Relaxed structures from a DFT study of the antiphase boundary on (0 0 1) with displacement vector 1/2[1 -1 0] in L12 Al3Sc

They can include metastable forms and reference structures, such as a clean host or a free molecule. Learned potentials proposed many of the starting structures, and made any amorphous part.

The faulted cell (27 Al and 9 Sc atoms), relaxed in r2SCAN:
36
Lattice="4.0866 0 0.0004 0 4.0866 -0.0001 0.0037 -0.0012 37.4588" pbc="T T T"
Sc 0 0 0
Al 2.043 2.043 0
Al 2.044 0 2.051
Al 0 2.043 2.051
Sc 0.001 0 4.096
Al 2.044 2.043 4.114
Al 0.002 2.043 6.152
Al 2.045 4.086 6.153
Sc 0.003 4.085 8.163
Al 2.046 2.042 8.314
Al 0.004 2.042 10.388
Al 2.047 4.085 10.389
Al 0.005 4.084 12.462
Sc 2.048 2.041 12.613
Al 0.004 2.041 14.623
Al 2.048 4.085 14.624
Sc 2.048 2.042 16.679
Al 0.004 4.085 16.66
Al 0.004 2.042 18.729
Al 2.047 4.085 18.729
Al 0.003 -0.001 20.798
Sc 2.046 2.043 20.78
Al 2.046 -0.001 22.835
Al 0.003 2.043 22.835
Sc 2.046 2.043 24.846
Al 0.003 0 24.997
Al 2.047 -0.001 27.07
Al 0.004 2.042 27.07
Al 2.048 2.042 29.145
Sc 0.005 -0.001 29.296
Al 0.006 2.042 31.306
Al 2.049 4.085 31.306
Al 2.05 2.041 33.345
Sc 0.007 4.085 33.363
Al 0.007 2.041 35.407
Al 2.05 4.084 35.408
